Relaxed structures from a DFT study of these cases:
- the reaction hexyne → C6H9* + H* (by C-H scission; hexyne = 3-hexyne) on bare Ru(0001)
- 3-hexyne adsorbed on bare Ru(0001)

They can include metastable forms and reference structures, such as a clean host or a free molecule. Learned potentials proposed many of the starting structures, and made any amorphous part.

A slab (C6H10Ru64), relaxed in r2SCAN+rVV10 with the first 32 atoms held:
80
Lattice="10.788 0 0 -5.394 9.3427 0 0 0 27.5" pbc="T T F"
Ru 0 1.557 6
Ru 2.697 1.557 6
Ru 5.394 1.557 6
Ru 8.091 1.557 6
Ru -1.348 3.893 6
Ru 1.348 3.893 6
Ru 4.045 3.893 6
Ru 6.743 3.893 6
Ru -2.697 6.228 6
Ru 0 6.228 6
Ru 2.697 6.228 6
Ru 5.394 6.228 6
Ru -4.045 8.564 6
Ru -1.348 8.564 6
Ru 1.348 8.564 6
Ru 4.045 8.564 6
Ru 1.348 0.779 8.126
Ru 4.045 0.779 8.126
Ru 6.743 0.779 8.126
Ru 9.44 0.779 8.126
Ru 0 3.114 8.126
Ru 2.697 3.114 8.126
Ru 5.394 3.114 8.126
Ru 8.091 3.114 8.126
Ru -1.348 5.45 8.126
Ru 1.348 5.45 8.126
Ru 4.045 5.45 8.126
Ru 6.743 5.45 8.126
Ru -2.697 7.786 8.126
Ru 0 7.786 8.126
Ru 2.697 7.786 8.126
Ru 5.394 7.786 8.126
Ru 0 1.557 10.245
Ru 5.393 1.556 10.237
Ru -1.351 3.899 10.248
Ru 1.348 3.899 10.249
Ru -2.689 6.235 10.247
Ru 2.684 6.236 10.239
Ru 5.393 6.233 10.229
Ru 2.697 1.559 10.257
Ru 8.087 1.558 10.254
Ru 4.045 3.9 10.256
Ru 6.74 3.897 10.252
Ru -0.001 6.227 10.255
Ru -4.055 8.561 10.267
Ru -1.349 8.575 10.257
Ru 1.345 8.574 10.255
Ru 4.05 8.561 10.263
Ru 1.338 0.779 12.3
Ru 4.046 0.794 12.3
Ru 6.743 0.79 12.299
Ru 9.445 0.775 12.299
Ru -0.004 3.112 12.294
Ru 2.672 3.109 12.306
Ru 8.112 3.109 12.3
Ru -1.358 5.451 12.302
Ru 1.358 5.456 12.302
Ru -2.664 7.814 12.302
Ru -0.001 7.785 12.3
Ru 2.657 7.811 12.296
Ru 5.387 3.177 12.35
Ru 3.976 5.441 12.378
Ru 6.826 5.42 12.383
Ru 5.387 7.813 12.364
C 5.43 6.113 13.815
C 5.363 4.693 13.904
H 5.161 8.051 14.757
H 3.266 3.136 14.984
C 5.496 7.032 15.022
H -3.213 7.635 14.953
H 5.731 3.003 15.187
C 5.247 3.982 15.241
C -3.899 7.123 15.637
C 3.793 3.808 15.673
H 3.256 4.759 15.673
H -3.476 6.137 15.839
H 4.757 6.678 15.752
H 5.791 4.558 15.997
H -3.932 7.692 16.568
H 3.741 3.373 16.674

A slab (C6H10Ru64), relaxed in r2SCAN+rVV10 with the first 32 atoms held:
80
Lattice="10.788 0 0 -5.394 9.3427 0 0 0 27.5" pbc="T T F"
Ru 0 1.557 6
Ru 2.697 1.557 6
Ru 5.394 1.557 6
Ru 8.091 1.557 6
Ru -1.348 3.893 6
Ru 1.348 3.893 6
Ru 4.045 3.893 6
Ru 6.743 3.893 6
Ru -2.697 6.228 6
Ru 0 6.228 6
Ru 2.697 6.228 6
Ru 5.394 6.228 6
Ru -4.045 8.564 6
Ru -1.348 8.564 6
Ru 1.348 8.564 6
Ru 4.045 8.564 6
Ru 1.348 0.779 8.126
Ru 4.045 0.779 8.126
Ru 6.743 0.779 8.126
Ru 9.44 0.779 8.126
Ru 0 3.114 8.126
Ru 2.697 3.114 8.126
Ru 5.394 3.114 8.126
Ru 8.091 3.114 8.126
Ru -1.348 5.45 8.126
Ru 1.348 5.45 8.126
Ru 4.045 5.45 8.126
Ru 6.743 5.45 8.126
Ru -2.697 7.786 8.126
Ru 0 7.786 8.126
Ru 2.697 7.786 8.126
Ru 5.394 7.786 8.126
Ru 2.696 1.557 10.23
Ru -1.352 3.895 10.234
Ru 4.056 3.899 10.238
Ru 2.699 6.226 10.248
Ru -4.047 8.555 10.248
Ru 1.343 8.566 10.244
Ru 4.048 8.563 10.248
Ru 0.001 1.558 10.254
Ru 5.385 1.556 10.262
Ru 8.088 1.56 10.254
Ru 1.35 3.888 10.256
Ru 6.749 3.892 10.255
Ru -2.692 6.224 10.257
Ru -0.004 6.228 10.257
Ru 5.389 6.231 10.255
Ru -1.351 8.574 10.267
Ru 6.73 0.776 12.297
Ru 9.416 0.763 12.3
Ru 5.432 3.139 12.295
Ru 8.098 3.108 12.299
Ru -1.341 5.442 12.299
Ru 4.041 5.438 12.301
Ru 1.349 5.475 12.304
Ru 6.738 5.45 12.3
Ru -2.696 7.74 12.301
Ru -0.002 7.794 12.3
Ru 2.689 7.789 12.293
Ru 5.392 7.791 12.303
Ru 1.267 0.719 12.38
Ru 4.068 0.769 12.369
Ru 0.051 3.086 12.353
Ru 2.716 3.184 12.372
C 2.568 1.585 13.798
C 1.376 2.36 13.905
H 4.398 0.803 14.672
H -2.611 8.312 14.946
C 3.362 1.056 14.978
H 1.095 4.96 14.967
H -0.243 2.888 15.223
C 0.848 2.823 15.252
H 2.52 4.167 15.635
C -2.653 9.168 15.63
H 3.487 1.877 15.694
C 1.429 4.176 15.658
H -3.702 9.325 15.884
H 1.099 2.073 16.01
H -2.105 8.9 16.536
H 1.099 4.448 16.662

A slab (C6H10Ru64), relaxed in r2SCAN+rVV10 with the first 32 atoms held:
80
Lattice="10.788 0 0 -5.394 9.3427 0 0 0 27.5" pbc="T T F"
Ru 0 1.557 6
Ru 2.697 1.557 6
Ru 5.394 1.557 6
Ru 8.091 1.557 6
Ru -1.348 3.893 6
Ru 1.348 3.893 6
Ru 4.045 3.893 6
Ru 6.743 3.893 6
Ru -2.697 6.228 6
Ru 0 6.228 6
Ru 2.697 6.228 6
Ru 5.394 6.228 6
Ru -4.045 8.564 6
Ru -1.348 8.564 6
Ru 1.348 8.564 6
Ru 4.045 8.564 6
Ru 1.348 0.779 8.126
Ru 4.045 0.779 8.126
Ru 6.743 0.779 8.126
Ru 9.44 0.779 8.126
Ru 0 3.114 8.126
Ru 2.697 3.114 8.126
Ru 5.394 3.114 8.126
Ru 8.091 3.114 8.126
Ru -1.348 5.45 8.126
Ru 1.348 5.45 8.126
Ru 4.045 5.45 8.126
Ru 6.743 5.45 8.126
Ru -2.697 7.786 8.126
Ru 0 7.786 8.126
Ru 2.697 7.786 8.126
Ru 5.394 7.786 8.126
Ru -0.013 1.565 10.245
Ru 2.695 1.56 10.228
Ru 5.4 1.564 10.243
Ru -2.698 6.227 10.234
Ru 2.694 6.227 10.243
Ru 1.345 8.572 10.248
Ru 4.044 8.57 10.249
Ru 8.088 1.555 10.255
Ru -1.35 3.902 10.256
Ru 1.353 3.889 10.269
Ru 4.039 3.89 10.265
Ru 6.742 3.902 10.255
Ru -0.004 6.228 10.256
Ru 5.391 6.228 10.256
Ru -4.045 8.569 10.253
Ru -1.353 8.573 10.258
Ru 6.722 0.784 12.305
Ru 9.442 0.782 12.304
Ru -0.044 3.144 12.301
Ru 5.435 3.144 12.296
Ru 8.087 3.112 12.299
Ru -1.352 5.465 12.3
Ru 1.346 5.457 12.3
Ru 4.036 5.453 12.296
Ru 6.74 5.458 12.297
Ru 0.023 7.777 12.3
Ru 2.691 7.783 12.293
Ru 5.367 7.781 12.302
Ru 1.248 0.745 12.373
Ru 4.123 0.75 12.385
Ru 2.697 3.147 12.379
Ru -2.698 7.853 12.351
C 2.663 1.421 13.776
C 2.692 0.006 13.919
H 2.853 3.488 14.441
C 2.668 2.461 14.87
H 0.525 2.7 15.04
H 6.466 7.281 15.023
H -1.952 7.889 15.292
C -2.696 8.69 15.287
H 3.556 2.301 15.492
H -4.847 8.866 15.582
C 1.389 2.536 15.693
C -4.057 8.118 15.677
H 3.023 0.084 16.032
H 1.217 1.613 16.246
H 1.442 3.364 16.401
H -4.04 7.755 16.707

A slab (C6H10Ru64), relaxed in r2SCAN+rVV10 with the first 32 atoms held:
80
Lattice="10.788 0 0 -5.394 9.3427 0 0 0 27.5" pbc="T T F"
Ru 0 1.557 6
Ru 2.697 1.557 6
Ru 5.394 1.557 6
Ru 8.091 1.557 6
Ru -1.348 3.893 6
Ru 1.348 3.893 6
Ru 4.045 3.893 6
Ru 6.743 3.893 6
Ru -2.697 6.228 6
Ru 0 6.228 6
Ru 2.697 6.228 6
Ru 5.394 6.228 6
Ru -4.045 8.564 6
Ru -1.348 8.564 6
Ru 1.348 8.564 6
Ru 4.045 8.564 6
Ru 1.348 0.779 8.126
Ru 4.045 0.779 8.126
Ru 6.743 0.779 8.126
Ru 9.44 0.779 8.126
Ru 0 3.114 8.126
Ru 2.697 3.114 8.126
Ru 5.394 3.114 8.126
Ru 8.091 3.114 8.126
Ru -1.348 5.45 8.126
Ru 1.348 5.45 8.126
Ru 4.045 5.45 8.126
Ru 6.743 5.45 8.126
Ru -2.697 7.786 8.126
Ru 0 7.786 8.126
Ru 2.697 7.786 8.126
Ru 5.394 7.786 8.126
Ru -0.002 1.559 10.23
Ru 1.357 3.898 10.248
Ru 6.739 3.895 10.232
Ru 0.002 6.228 10.248
Ru -1.352 8.569 10.244
Ru 1.352 8.563 10.249
Ru 4.045 8.553 10.239
Ru 2.688 1.555 10.267
Ru 5.392 1.56 10.258
Ru 8.097 1.558 10.258
Ru -1.349 3.891 10.255
Ru 4.051 3.891 10.257
Ru -2.7 6.231 10.255
Ru 2.693 6.232 10.254
Ru 5.398 6.224 10.255
Ru -4.049 8.572 10.262
Ru 4.042 0.776 12.299
Ru 6.721 0.766 12.305
Ru 2.739 3.137 12.3
Ru 5.406 3.113 12.299
Ru 1.344 5.449 12.303
Ru 6.751 5.447 12.298
Ru -1.347 5.479 12.3
Ru 4.042 5.454 12.299
Ru 5.392 7.738 12.294
Ru -2.699 7.796 12.296
Ru -0.008 7.79 12.293
Ru 2.706 7.797 12.302
Ru 9.382 0.724 12.372
Ru 1.37 0.761 12.374
Ru 8.14 3.083 12.355
Ru 0.011 3.223 12.378
C -0.099 1.66 13.783
C 9.428 2.309 13.908
H 1.542 0.462 14.564
C 0.789 1.207 14.923
H 2.258 2.798 14.921
H 7.021 1.301 14.978
H 8.202 3.468 15.243
C 8.78 2.54 15.262
H 8.402 0.427 15.642
H 0.175 0.63 15.624
C 1.546 2.336 15.614
C 7.871 1.382 15.667
H -1.224 2.671 16.016
H 0.876 3.124 15.959
H 2.109 1.949 16.466
H 7.477 1.539 16.673

A slab (C6H10Ru64), relaxed in r2SCAN+rVV10 with the first 32 atoms held:
80
Lattice="10.788 0 0 -5.394 9.3427 0 0 0 27.5" pbc="T T F"
Ru 0 1.557 6
Ru 2.697 1.557 6
Ru 5.394 1.557 6
Ru 8.091 1.557 6
Ru -1.348 3.893 6
Ru 1.348 3.893 6
Ru 4.045 3.893 6
Ru 6.743 3.893 6
Ru -2.697 6.228 6
Ru 0 6.228 6
Ru 2.697 6.228 6
Ru 5.394 6.228 6
Ru -4.045 8.564 6
Ru -1.348 8.564 6
Ru 1.348 8.564 6
Ru 4.045 8.564 6
Ru 1.348 0.779 8.126
Ru 4.045 0.779 8.126
Ru 6.743 0.779 8.126
Ru 9.44 0.779 8.126
Ru 0 3.114 8.126
Ru 2.697 3.114 8.126
Ru 5.394 3.114 8.126
Ru 8.091 3.114 8.126
Ru -1.348 5.45 8.126
Ru 1.348 5.45 8.126
Ru 4.045 5.45 8.126
Ru 6.743 5.45 8.126
Ru -2.697 7.786 8.126
Ru 0 7.786 8.126
Ru 2.697 7.786 8.126
Ru 5.394 7.786 8.126
Ru -0.001 1.571 10.247
Ru 2.696 1.571 10.244
Ru -2.702 6.226 10.227
Ru 5.396 6.225 10.224
Ru -4.047 8.565 10.248
Ru 5.399 1.564 10.262
Ru 8.082 1.564 10.264
Ru -1.349 3.897 10.256
Ru 1.346 3.891 10.255
Ru 4.04 3.897 10.257
Ru 6.74 3.883 10.257
Ru -0.006 6.234 10.25
Ru 2.699 6.233 10.251
Ru -1.358 8.56 10.26
Ru 1.346 8.571 10.252
Ru 4.05 8.559 10.263
Ru 4.066 0.808 12.298
Ru 6.737 0.783 12.305
Ru 9.412 0.806 12.302
Ru 0 3.136 12.306
Ru 2.69 3.133 12.305
Ru 5.391 3.134 12.307
Ru 8.088 3.137 12.308
Ru 6.739 5.438 12.295
Ru -1.357 5.469 12.299
Ru 1.344 5.457 12.303
Ru 4.049 5.471 12.3
Ru 0.011 7.784 12.301
Ru 2.675 7.781 12.303
Ru 1.345 0.786 12.365
Ru -2.677 7.801 12.367
Ru 5.363 7.802 12.365
C -3.365 8.831 14.026
C -4.758 8.857 14.016
H 3.797 0.413 14.833
H 9.622 0.419 14.773
C -2.468 9.181 15.187
C 5.126 9.248 15.157
H -1.356 7.323 15.254
H 4.12 7.339 15.347
H 0.245 0.634 15.798
H 2.386 0.497 15.88
C -1.963 7.94 15.922
C 4.679 8.037 15.976
H -2.796 7.327 16.272
H 5.54 7.503 16.38
H -1.355 8.224 16.782
H 4.041 8.347 16.805

A slab (C6H10Ru64), relaxed in r2SCAN+rVV10 with the first 32 atoms held:
80
Lattice="10.788 0 0 -5.394 9.3427 0 0 0 27.5" pbc="T T F"
Ru 0 1.557 6
Ru 2.697 1.557 6
Ru 5.394 1.557 6
Ru 8.091 1.557 6
Ru -1.348 3.893 6
Ru 1.348 3.893 6
Ru 4.045 3.893 6
Ru 6.743 3.893 6
Ru -2.697 6.228 6
Ru 0 6.228 6
Ru 2.697 6.228 6
Ru 5.394 6.228 6
Ru -4.045 8.564 6
Ru -1.348 8.564 6
Ru 1.348 8.564 6
Ru 4.045 8.564 6
Ru 1.348 0.779 8.126
Ru 4.045 0.779 8.126
Ru 6.743 0.779 8.126
Ru 9.44 0.779 8.126
Ru 0 3.114 8.126
Ru 2.697 3.114 8.126
Ru 5.394 3.114 8.126
Ru 8.091 3.114 8.126
Ru -1.348 5.45 8.126
Ru 1.348 5.45 8.126
Ru 4.045 5.45 8.126
Ru 6.743 5.45 8.126
Ru -2.697 7.786 8.126
Ru 0 7.786 8.126
Ru 2.697 7.786 8.126
Ru 5.394 7.786 8.126
Ru -0.016 1.567 10.243
Ru 2.696 1.555 10.221
Ru 5.402 1.565 10.241
Ru 1.353 3.886 10.248
Ru -2.698 6.228 10.234
Ru 2.695 6.228 10.249
Ru 4.047 8.57 10.245
Ru 8.089 1.555 10.254
Ru -1.355 3.901 10.255
Ru 4.034 3.89 10.251
Ru 6.744 3.902 10.254
Ru -0.005 6.232 10.266
Ru 5.395 6.232 10.257
Ru -4.051 8.565 10.262
Ru -1.352 8.572 10.255
Ru 1.344 8.569 10.254
Ru 6.726 0.796 12.303
Ru 9.444 0.782 12.301
Ru -0.044 3.146 12.294
Ru 5.428 3.147 12.288
Ru 8.085 3.108 12.3
Ru 1.345 5.443 12.317
Ru -1.366 5.458 12.297
Ru 4.053 5.45 12.297
Ru 6.741 5.462 12.297
Ru 0.009 7.78 12.327
Ru 2.71 7.794 12.315
Ru 5.364 7.766 12.309
Ru 1.252 0.738 12.353
Ru 4.135 0.746 12.371
Ru 2.692 3.125 12.37
Ru -2.704 7.858 12.362
H 1.352 6.998 13.395
C 2.694 1.454 13.761
C 2.681 0.034 13.906
C 2.668 2.684 14.504
H 0.529 2.766 14.829
H 3.62 2.972 14.95
H 6.081 7.831 15.136
C 1.462 3.079 15.317
H -2.226 7.825 15.31
C -2.763 8.776 15.299
H 1.423 4.16 15.46
H 0.622 0.149 15.726
C -4.199 8.563 15.772
H 3.157 0.111 15.982
H 1.487 2.607 16.308
H -4.212 8.192 16.799
